Relaxed surfaces of RhGa (Pm-3m)

Miller indices refer to the conventional cell with roughly a = 3.0 Å. A slab's termination, or an adsorbate's site, needn't be the most stable one. Unless it was free, the lattice is the bulk crystal's, which may come from another functional.

A (110) slab (7 Ga and 7 Rh atoms), relaxed in r2SCAN:
14
Lattice="3.0029 0 0 0 4.2467 0 0 0 27.08" pbc="T T F"
Ga 1.501 2.123 7.001
Rh 0 0 7.293
Ga 1.501 0 9.275
Rh 0 2.123 9.379
Rh 0 0 11.449
Ga 1.501 2.123 11.413
Ga 1.501 0 13.54
Rh 0 2.123 13.54
Rh 0 0 15.631
Ga 1.501 2.123 15.667
Rh 0 2.123 17.701
Ga 1.501 0 17.805
Rh 0 0 19.787
Ga 1.501 2.123 20.079

A (100) slab (10 Ga and 10 Rh atoms), relaxed in r2SCAN:
20
Lattice="4.2467 0 0 0 4.2467 0 0 0 29.3543" pbc="T T F"
Ga 2.123 0 7.414
Rh 0 0 8.731
Rh 2.123 2.123 8.731
Ga 0 2.123 10.018
Ga 2.123 0 10.197
Rh 0 0 11.706
Rh 2.123 2.123 11.706
Ga 0 2.123 13.142
Ga 2.123 0 13.174
Rh 0 0 14.677
Rh 2.123 2.123 14.677
Ga 2.123 0 16.212
Ga 0 2.123 16.18
Rh 0 0 17.648
Rh 2.123 2.123 17.648
Ga 0 2.123 19.157
Ga 2.123 0 19.336
Rh 0 0 20.623
Rh 2.123 2.123 20.623
Ga 0 2.123 21.941

A (211) slab (26 Ga and 26 Rh atoms), relaxed in r2SCAN:
52
Lattice="5.2011 0 0 0 8.4934 0 0 0 30.2768" pbc="T T F"
Ga 2.648 0.001 7.268
Rh 0.074 0.002 7.463
Ga 0.812 2.227 8.26
Ga 0.812 6.273 8.266
Rh 3.38 2.067 8.526
Rh 3.382 6.428 8.53
Ga 4.293 4.247 9.283
Rh 1.662 4.249 9.603
Ga 4.286 0.001 9.686
Rh 1.68 0.001 9.786
Ga 2.557 2.156 10.842
Ga 2.556 6.341 10.846
Rh 5.163 2.157 10.894
Rh 5.163 6.339 10.9
Ga 0.841 4.248 12.014
Ga 0.819 0 12.097
Rh 3.449 0 12.128
Rh 3.437 4.249 12.129
Rh 1.715 2.122 13.319
Ga 4.321 2.131 13.285
Rh 1.709 6.371 13.324
Ga 4.316 6.364 13.299
Rh 5.193 0 14.549
Rh 0.007 4.247 14.533
Ga 2.597 4.249 14.515
Ga 2.59 8.491 14.529
Ga 0.877 2.125 15.748
Rh 3.475 2.124 15.728
Rh 3.46 6.369 15.743
Ga 0.87 6.368 15.762
Rh 1.753 0.001 16.958
Rh 1.758 4.245 16.953
Ga 4.353 4.253 16.978
Ga 4.348 8.485 16.991
Rh 0.019 2.124 18.149
Rh 0.03 6.367 18.148
Ga 2.648 2.123 18.179
Ga 2.626 6.369 18.263
Ga 0.912 4.276 19.431
Rh 3.506 4.278 19.377
Ga 0.911 8.461 19.435
Rh 3.505 8.459 19.382
Rh 1.787 2.122 20.491
Ga 4.382 2.123 20.591
Rh 1.806 6.368 20.673
Ga 4.376 6.37 20.994
Rh 0.086 4.189 21.747
Rh 0.087 0.056 21.75
Ga 2.655 4.344 22.011
Ga 2.656 8.389 22.016
Rh 3.394 2.121 22.814
Ga 0.82 2.123 23.009

A (210) slab (24 Ga and 24 Rh atoms), relaxed in r2SCAN:
48
Lattice="6.0057 0 0 0 6.7146 0 0 0 30.455" pbc="T T F"
Ga 1.501 6.275 7.34
Rh 3.01 1.391 8.061
Rh 5.998 1.391 8.061
Ga 1.501 3.328 8.334
Ga 4.504 3.4 8.328
Rh 0.014 5.246 9.163
Rh 2.989 5.246 9.163
Ga 4.504 0.536 9.799
Ga 1.501 0.651 9.899
Rh 3.012 2.664 10.623
Rh 5.997 2.664 10.623
Ga 1.501 4.662 11.132
Ga 4.504 4.663 11.163
Rh 3.005 6.675 11.889
Rh 6.003 6.675 11.889
Ga 1.501 1.997 12.54
Ga 4.504 1.985 12.533
Rh 0.004 4.021 13.238
Rh 2.999 4.021 13.238
Ga 1.501 6.029 13.873
Ga 4.504 6.03 13.879
Rh 0 1.335 14.562
Rh 3.003 1.335 14.562
Ga 1.501 3.357 15.232
Ga 4.504 3.358 15.223
Rh 0 5.38 15.893
Rh 3.003 5.38 15.893
Ga 1.501 0.685 16.576
Ga 4.504 0.685 16.582
Rh 3.007 2.694 17.217
Rh 6.002 2.694 17.217
Ga 1.501 4.73 17.922
Ga 4.504 4.718 17.915
Rh 0.002 0.04 18.566
Rh 3 0.04 18.566
Ga 1.501 2.051 19.292
Ga 4.504 2.053 19.324
Rh 0.009 4.051 19.832
Rh 2.994 4.051 19.832
Ga 4.504 6.064 20.556
Ga 1.501 6.179 20.656
Rh 3.016 1.469 21.292
Rh 5.992 1.469 21.292
Ga 1.501 3.315 22.127
Ga 4.504 3.387 22.121
Rh 0.008 5.324 22.394
Rh 2.995 5.324 22.394
Ga 4.504 0.439 23.115

A (110) slab with O added as an adsorbate (16 Ga, 1 O and 16 Rh atoms), relaxed in RPBE with the first 16 atoms held:
33
Lattice="6.1162 4.3248 0 -6.1162 4.3248 0 0 0 20.8273" pbc="T T F"
Ga -1.529 2.162 5.787
Ga 1.529 2.162 5.787
Ga -1.529 6.487 5.787
Ga 1.529 6.487 5.787
Rh 0 0 6.033
Rh -3.058 4.325 6.033
Rh 0 4.325 6.033
Rh 3.058 4.325 6.033
Rh -3.058 2.162 8.141
Rh 0 2.162 8.141
Rh 3.058 2.162 8.141
Ga -4.587 4.325 8.072
Ga -1.529 4.325 8.072
Ga 1.529 4.325 8.072
Ga 4.587 4.325 8.072
Rh 0 6.487 8.141
Ga -1.499 2.153 10.249
Ga 1.529 2.173 10.242
Rh -3.039 4.32 10.184
Rh 0.014 4.314 10.207
Rh 3.045 4.314 10.207
Rh 6.097 4.32 10.184
Ga -1.559 6.477 10.249
Ga 1.529 6.466 10.264
Rh 0.08 2.028 12.329
Rh -2.983 2.196 12.283
Rh -3.138 6.352 12.329
Rh -0.075 6.521 12.283
Ga -4.587 4.194 12.441
Ga -1.471 4.315 12.523
Ga 4.529 4.315 12.523
Ga 1.529 4.749 13.036
O 1.529 2.981 13.6

A (110) slab with O added as an adsorbate (16 Ga, 1 O and 16 Rh atoms), relaxed in RPBE with the first 16 atoms held:
33
Lattice="6.1162 4.3248 0 -6.1162 4.3248 0 0 0 20.8273" pbc="T T F"
Ga -1.529 2.162 5.787
Ga 1.529 2.162 5.787
Ga -1.529 6.487 5.787
Ga 1.529 6.487 5.787
Rh 0 0 6.033
Rh -3.058 4.325 6.033
Rh 0 4.325 6.033
Rh 3.058 4.325 6.033
Rh -3.058 2.162 8.141
Rh 0 2.162 8.141
Rh 3.058 2.162 8.141
Ga -4.587 4.325 8.072
Ga -1.529 4.325 8.072
Ga 1.529 4.325 8.072
Ga 4.587 4.325 8.072
Rh 0 6.487 8.141
Ga -1.528 2.159 10.249
Ga 1.536 2.164 10.239
Rh -6.097 4.321 10.2
Rh -3.058 4.31 10.239
Rh -0.019 4.321 10.2
Rh 3.058 4.347 10.175
Ga -1.536 6.488 10.239
Ga 1.528 6.484 10.249
Rh 0.005 2.166 12.274
Rh 3.058 2.297 12.262
Rh 3.058 6.353 12.284
Rh -0.005 6.49 12.274
Ga 1.506 4.331 12.537
Ga 4.611 4.331 12.537
Ga -4.579 4.404 12.597
Ga -1.537 4.404 12.597
O -3.058 3.75 13.637

A (110) slab with O added as an adsorbate (16 Ga, 1 O and 16 Rh atoms), relaxed in RPBE with the first 16 atoms held:
33
Lattice="6.1162 4.3248 0 -6.1162 4.3248 0 0 0 20.8273" pbc="T T F"
Ga -1.529 2.162 5.787
Ga 1.529 2.162 5.787
Ga -1.529 6.487 5.787
Ga 1.529 6.487 5.787
Rh 0 0 6.033
Rh -3.058 4.325 6.033
Rh 0 4.325 6.033
Rh 3.058 4.325 6.033
Rh -3.058 2.162 8.141
Rh 0 2.162 8.141
Rh 3.058 2.162 8.141
Ga -4.587 4.325 8.072
Ga -1.529 4.325 8.072
Ga 1.529 4.325 8.072
Ga 4.587 4.325 8.072
Rh 0 6.487 8.141
Ga -1.536 2.163 10.245
Ga 1.536 2.162 10.245
Rh -6.103 4.325 10.192
Rh -3.058 4.325 10.207
Rh -0.014 4.325 10.192
Rh 3.058 4.325 10.211
Ga -1.536 6.487 10.245
Ga 1.536 6.488 10.245
Rh 0 2.162 12.263
Rh 3.058 2.282 12.291
Rh 3.058 6.368 12.291
Rh 0 6.487 12.263
Ga -4.622 4.325 12.532
Ga -1.494 4.325 12.532
Ga 1.521 4.325 12.564
Ga 4.596 4.325 12.564
O -3.058 4.325 13.649

A (110) slab with CO added as an adsorbate (1 C, 16 Ga, 1 O and 16 Rh atoms), relaxed in RPBE with the first 16 atoms held:
34
Lattice="6.1162 4.3248 0 -6.1162 4.3248 0 0 0 20.8273" pbc="T T F"
Ga -1.529 2.162 5.787
Ga 1.529 2.162 5.787
Ga -1.529 6.487 5.787
Ga 1.529 6.487 5.787
Rh 0 0 6.033
Rh -3.058 4.325 6.033
Rh 0 4.325 6.033
Rh 3.058 4.325 6.033
Rh -3.058 2.162 8.141
Rh 0 2.162 8.141
Rh 3.058 2.162 8.141
Ga -4.587 4.325 8.072
Ga -1.529 4.325 8.072
Ga 1.529 4.325 8.072
Ga 4.587 4.325 8.072
Rh 0 6.487 8.141
Rh 0 0.066 10.224
Rh -3.058 4.325 10.185
Rh 0 4.259 10.224
Rh 3.058 4.325 10.185
Ga -1.525 6.487 10.24
Ga 1.525 6.487 10.24
Ga -1.536 2.162 10.26
Ga 1.537 2.162 10.26
Rh -3.044 2.162 12.286
Rh 3.045 2.162 12.286
Rh 0 6.488 12.256
Ga -4.578 4.28 12.522
Ga 4.579 4.28 12.522
Ga -1.537 4.37 12.522
Ga 1.538 4.37 12.523
Rh 0 2.162 12.566
C 0.002 2.162 14.436
O 0.004 2.161 15.596

A (110) slab with CO added as an adsorbate (1 C, 16 Ga, 1 O and 16 Rh atoms), relaxed in RPBE with the first 16 atoms held:
34
Lattice="6.1162 4.3248 0 -6.1162 4.3248 0 0 0 20.8273" pbc="T T F"
Ga -1.529 2.162 5.787
Ga 1.529 2.162 5.787
Ga -1.529 6.487 5.787
Ga 1.529 6.487 5.787
Rh 0 0 6.033
Rh -3.058 4.325 6.033
Rh 0 4.325 6.033
Rh 3.058 4.325 6.033
Rh -3.058 2.162 8.141
Rh 0 2.162 8.141
Rh 3.058 2.162 8.141
Ga -4.587 4.325 8.072
Ga -1.529 4.325 8.072
Ga 1.529 4.325 8.072
Ga 4.587 4.325 8.072
Rh 0 6.487 8.141
Rh 0.005 0.024 10.197
Rh -3.063 4.301 10.198
Rh 0.005 4.301 10.197
Rh 3.053 4.349 10.197
Ga -1.529 6.487 10.238
Ga -1.53 2.162 10.27
Ga 1.515 2.162 10.258
Ga 1.544 6.487 10.258
Rh 2.99 2.163 12.282
Rh 0.069 6.488 12.281
Rh -2.929 2.162 12.444
Rh -0.13 2.162 12.444
Ga 4.588 4.179 12.442
Ga -1.529 4.471 12.442
Ga -4.587 4.325 12.644
Ga 1.529 4.325 12.644
C -1.526 2.168 13.971
O -1.528 2.172 15.151
